Relaxed structures from a DFT study of atomic H adsorbed on α-quartz SiO2(0001) with 9.7 F per nm²

They can include metastable forms and reference structures, such as a clean host or a free molecule. Learned potentials proposed many of the starting structures, and made any amorphous part.

A slab (F14H15O70Si35, net moment 1 μB), relaxed in r2SCAN+rVV10 with the first 56 atoms held:
134
Lattice="12.8783 0 0 -6.4392 11.153 0 0 0 27" pbc="T T F"
O 4.898 0.035 5
H 0.004 0.703 5.009
O 0.299 1.628 5
H 8.283 2.296 5.009
O 8.578 3.221 5
H 3.683 3.89 5.009
O 3.978 4.815 5
H -0.916 5.483 5.009
O -0.621 6.408 5
H 7.363 7.076 5.009
O 7.658 8.001 5
H 2.764 8.669 5.009
O 3.058 9.595 5
H -1.836 10.263 5.009
H 6.634 0.006 5.192
H 2.035 1.599 5.192
H 10.314 3.192 5.192
H 5.714 4.786 5.192
H 1.115 6.379 5.192
H -3.485 7.972 5.192
H 4.794 9.565 5.192
O 7.541 0.274 5.441
O 2.942 1.867 5.441
O -1.658 3.46 5.441
O 6.621 5.053 5.441
O 2.022 6.647 5.441
O -2.578 8.24 5.441
O 5.701 9.833 5.441
Si 4.106 0.968 6.098
Si -0.493 2.562 6.098
Si 7.786 4.155 6.098
Si 3.187 5.748 6.098
Si -1.413 7.341 6.098
Si 6.866 8.935 6.098
Si 2.267 10.528 6.098
O 9.677 0.513 6.697
O 5.077 2.107 6.697
O 0.478 3.7 6.697
O 8.757 5.293 6.697
O 4.157 6.887 6.697
O -0.442 8.48 6.697
O -5.042 10.073 6.697
O -0.869 1.538 7.291
O 7.41 3.131 7.291
O 2.81 4.724 7.291
O -1.789 6.317 7.291
O 6.49 7.911 7.291
O 1.891 9.504 7.291
O -2.709 11.097 7.291
Si 10.744 0.739 7.89
Si 6.144 2.333 7.89
Si 1.545 3.926 7.89
Si -3.054 5.519 7.89
Si 5.224 7.113 7.89
Si 0.625 8.706 7.89
Si -3.974 10.299 7.89
O 6.639 0.921 8.491
O 2.04 2.514 8.491
O 10.32 4.107 8.49
O 5.72 5.701 8.49
O 1.12 7.294 8.49
O -3.478 8.887 8.49
O 4.801 10.481 8.49
O 10.045 1.575 9.085
O 5.445 3.169 9.085
O 0.848 4.762 9.086
O 9.126 6.355 9.086
O 4.526 7.949 9.086
O -0.074 9.542 9.086
O -4.672 11.135 9.086
Si 1.714 1.477 9.687
Si 9.993 3.07 9.686
Si 5.394 4.665 9.687
Si 0.795 6.258 9.687
Si -3.804 7.851 9.687
Si 4.474 9.444 9.687
Si -0.126 11.037 9.687
O 4.848 0.15 10.303
O 0.247 1.74 10.301
O 8.527 3.335 10.301
O 3.929 4.931 10.302
O -0.67 6.522 10.303
O 7.609 8.116 10.302
O 3.008 9.709 10.302
O 7.403 0.077 10.866
O 2.802 1.67 10.867
O -1.797 3.261 10.866
O 6.484 4.857 10.865
O 1.885 6.453 10.865
O -2.715 8.043 10.866
O 5.563 9.636 10.866
Si 4.11 0.966 11.49
Si -0.489 2.557 11.488
Si 7.791 4.152 11.488
Si 3.191 5.746 11.489
Si -1.407 7.338 11.489
Si 6.871 8.932 11.488
Si 2.271 10.526 11.489
O 9.686 0.505 12.096
O 5.085 2.099 12.098
O 0.487 3.689 12.094
O 8.767 5.284 12.096
O 4.167 6.876 12.102
O -0.432 8.471 12.097
O -5.032 10.065 12.097
O -0.869 1.547 12.687
O 7.41 3.14 12.685
O 2.806 4.733 12.682
O -1.789 6.328 12.687
O 6.491 7.921 12.686
O 1.891 9.515 12.687
O -2.71 11.11 12.688
Si 10.808 0.649 13.243
Si 6.209 2.243 13.243
Si 1.603 3.841 13.245
Si -2.99 5.43 13.243
Si 5.293 7.021 13.245
Si 0.69 8.617 13.244
Si -3.911 10.211 13.244
F 6.775 0.83 13.637
F 10.456 4.017 13.639
F 5.867 5.609 13.635
F 1.259 7.205 13.64
F -3.343 8.798 13.639
F 4.935 10.389 13.637
F 2.169 2.432 13.653
F 10.182 1.275 14.53
F 5.585 2.869 14.531
F 0.963 4.476 14.522
F 9.26 6.056 14.529
F 4.671 7.645 14.535
F 0.063 9.243 14.53
F -4.538 10.836 14.53
H 3.671 4.917 15.478

A slab (F14H15O70Si35, net moment 1 μB), relaxed in r2SCAN+rVV10 with the first 56 atoms held:
134
Lattice="12.8783 0 0 -6.4392 11.153 0 0 0 27" pbc="T T F"
O 4.898 0.035 5
H 0.004 0.703 5.009
O 0.299 1.628 5
H 8.283 2.296 5.009
O 8.578 3.221 5
H 3.683 3.89 5.009
O 3.978 4.815 5
H -0.916 5.483 5.009
O -0.621 6.408 5
H 7.363 7.076 5.009
O 7.658 8.001 5
H 2.764 8.669 5.009
O 3.058 9.595 5
H -1.836 10.263 5.009
H 6.634 0.006 5.192
H 2.035 1.599 5.192
H 10.314 3.192 5.192
H 5.714 4.786 5.192
H 1.115 6.379 5.192
H -3.485 7.972 5.192
H 4.794 9.565 5.192
O 7.541 0.274 5.441
O 2.942 1.867 5.441
O -1.658 3.46 5.441
O 6.621 5.053 5.441
O 2.022 6.647 5.441
O -2.578 8.24 5.441
O 5.701 9.833 5.441
Si 4.106 0.968 6.098
Si -0.493 2.562 6.098
Si 7.786 4.155 6.098
Si 3.187 5.748 6.098
Si -1.413 7.341 6.098
Si 6.866 8.935 6.098
Si 2.267 10.528 6.098
O 9.677 0.513 6.697
O 5.077 2.107 6.697
O 0.478 3.7 6.697
O 8.757 5.293 6.697
O 4.157 6.887 6.697
O -0.442 8.48 6.697
O -5.042 10.073 6.697
O -0.869 1.538 7.291
O 7.41 3.131 7.291
O 2.81 4.724 7.291
O -1.789 6.317 7.291
O 6.49 7.911 7.291
O 1.891 9.504 7.291
O -2.709 11.097 7.291
Si 10.744 0.739 7.89
Si 6.144 2.333 7.89
Si 1.545 3.926 7.89
Si -3.054 5.519 7.89
Si 5.224 7.113 7.89
Si 0.625 8.706 7.89
Si -3.974 10.299 7.89
O 6.643 0.917 8.474
O 2.032 2.512 8.493
O 10.323 4.104 8.476
O 5.709 5.697 8.489
O 1.127 7.299 8.499
O -3.483 8.884 8.485
O 4.788 10.481 8.501
O 10.046 1.576 9.085
O 5.449 3.157 9.089
O 0.854 4.768 9.088
O 9.124 6.35 9.086
O 4.531 7.95 9.091
O -0.06 9.547 9.093
O -4.673 11.134 9.087
Si 1.714 1.476 9.692
Si 9.991 3.074 9.675
Si 5.389 4.653 9.682
Si 0.817 6.26 9.699
Si -3.807 7.847 9.681
Si 4.477 9.443 9.702
Si -0.101 11.047 9.686
O 4.879 0.157 10.318
O 0.252 1.741 10.322
O 8.526 3.342 10.287
O 3.913 4.876 10.287
O -0.646 6.526 10.322
O 7.61 8.11 10.305
O 3.017 9.691 10.344
O 7.449 0.119 10.84
O -1.797 3.282 10.848
O 2.814 1.667 10.861
O 6.48 4.852 10.857
O 1.919 6.443 10.872
O -2.713 8.041 10.852
O 5.583 9.644 10.865
Si 4.124 0.975 11.492
Si -0.488 2.593 11.482
Si 7.792 4.154 11.478
Si 3.211 5.698 11.488
Si -1.41 7.345 11.488
Si 6.886 8.936 11.493
Si 2.284 10.547 11.509
O 9.736 0.487 12.126
O 5.083 2.119 12.105
O 0.489 3.737 12.064
O 8.767 5.29 12.079
O 4.259 6.764 12.088
O -0.459 8.494 12.099
O -5.015 10.07 12.094
O -0.878 1.635 12.716
O 7.427 3.132 12.671
O 2.816 4.711 12.7
O -1.798 6.344 12.691
O 6.514 7.936 12.703
O 1.804 9.601 12.723
O -2.697 11.121 12.693
H 3.981 8.948 12.805
Si 6.214 2.259 13.244
Si 1.585 3.845 13.24
Si -3.006 5.451 13.239
Si 5.372 6.949 13.238
Si -3.896 10.216 13.244
Si 10.797 0.763 13.307
Si 0.638 8.653 13.263
F 6.763 0.84 13.644
F 2.11 2.417 13.639
F 6.03 5.559 13.578
F 1.252 7.254 13.638
F -3.323 8.803 13.63
F 10.447 4.048 13.65
F 4.99 10.599 13.885
F 10.072 1.471 14.496
F 5.602 2.9 14.529
F 0.953 4.485 14.516
F 9.226 6.085 14.512
F -4.524 10.832 14.534
F 4.746 7.461 14.577
F -0.015 9.24 14.554

A slab (F14H15O70Si35, net moment 1 μB), relaxed in r2SCAN+rVV10 with the first 56 atoms held:
134
Lattice="12.8783 0 0 -6.4392 11.153 0 0 0 27" pbc="T T F"
O 4.9 0.04 5
H 0 0.7 5.01
O 0.3 1.63 5
H 8.28 2.3 5.01
O 8.58 3.22 5
H 3.68 3.89 5.01
O 3.98 4.82 5
H -0.92 5.48 5.01
O -0.62 6.41 5
H 7.36 7.08 5.01
O 7.66 8 5
H 2.76 8.67 5.01
O 3.06 9.6 5
H -1.84 10.26 5.01
H 6.63 0.01 5.19
H 2.04 1.6 5.19
H 10.31 3.19 5.19
H 5.71 4.79 5.19
H 1.12 6.38 5.19
H -3.48 7.97 5.19
H 4.79 9.56 5.19
O 7.54 0.27 5.44
O 2.94 1.87 5.44
O -1.66 3.46 5.44
O 6.62 5.05 5.44
O 2.02 6.65 5.44
O -2.58 8.24 5.44
O 5.7 9.83 5.44
Si 4.11 0.97 6.1
Si -0.49 2.56 6.1
Si 7.79 4.16 6.1
Si 3.19 5.75 6.1
Si -1.41 7.34 6.1
Si 6.87 8.94 6.1
Si 2.27 10.53 6.1
O 9.68 0.51 6.7
O 5.08 2.11 6.7
O 0.48 3.7 6.7
O 8.76 5.29 6.7
O 4.16 6.89 6.7
O -0.44 8.48 6.7
O -5.04 10.07 6.7
O -0.87 1.54 7.29
O 7.41 3.13 7.29
O 2.81 4.72 7.29
O -1.79 6.32 7.29
O 6.49 7.91 7.29
O 1.89 9.5 7.29
O -2.71 11.1 7.29
Si 10.74 0.74 7.89
Si 6.14 2.33 7.89
Si 1.54 3.93 7.89
Si -3.05 5.52 7.89
Si 5.22 7.11 7.89
Si 0.62 8.71 7.89
Si -3.97 10.3 7.89
O 6.638 0.919 8.49
O 2.037 2.519 8.494
O 10.325 4.11 8.493
O 5.715 5.698 8.49
O 1.117 7.299 8.494
O -3.472 8.89 8.491
O 4.799 10.483 8.491
O 10.042 1.578 9.084
O 5.445 3.166 9.088
O 0.842 4.767 9.084
O 9.129 6.357 9.084
O 4.525 7.948 9.087
O -0.078 9.544 9.086
O -4.67 11.137 9.084
Si 1.713 1.479 9.687
Si 9.993 3.072 9.687
Si 5.391 4.661 9.688
Si 0.792 6.261 9.688
Si -3.803 7.852 9.686
Si 4.474 9.444 9.687
Si -0.127 11.039 9.69
O 4.847 0.152 10.305
O 0.246 1.739 10.303
O 8.527 3.34 10.301
O 3.924 4.925 10.302
O -0.674 6.524 10.305
O 7.609 8.119 10.298
O 3.008 9.709 10.303
O 7.403 0.077 10.867
O 2.801 1.672 10.867
O -1.797 3.261 10.868
O 6.479 4.857 10.867
O 1.881 6.449 10.867
O -2.718 8.044 10.869
O 5.564 9.639 10.864
Si 4.109 0.968 11.491
Si -0.489 2.556 11.49
Si 7.789 4.154 11.489
Si 3.189 5.743 11.489
Si -1.41 7.34 11.492
Si 6.871 8.932 11.486
Si 2.271 10.525 11.49
O 9.686 0.504 12.098
O 5.084 2.101 12.099
O 0.487 3.69 12.096
O 8.763 5.288 12.098
O 4.166 6.875 12.094
O -0.434 8.472 12.1
O -5.032 10.062 12.101
O -0.869 1.547 12.689
O 7.409 3.143 12.686
O 2.809 4.734 12.688
O -1.79 6.328 12.688
O 6.487 7.917 12.679
O 1.89 9.515 12.688
O -2.711 11.111 12.689
Si 10.808 0.649 13.245
Si 6.207 2.246 13.244
Si 1.607 3.836 13.244
Si -2.992 5.429 13.244
Si 5.284 7.027 13.244
Si 0.689 8.617 13.246
Si -3.909 10.208 13.246
F 6.775 0.832 13.638
F 2.174 2.424 13.641
F 10.453 4.015 13.636
F 1.256 7.205 13.641
F -3.334 8.797 13.637
F 4.938 10.389 13.639
F 5.85 5.617 13.651
F 10.181 1.274 14.532
F 5.583 2.872 14.532
F 0.978 4.463 14.529
F 9.263 6.053 14.534
F 4.646 7.662 14.52
F 0.063 9.244 14.533
F -4.534 10.832 14.534
H 7.356 8.093 15.5
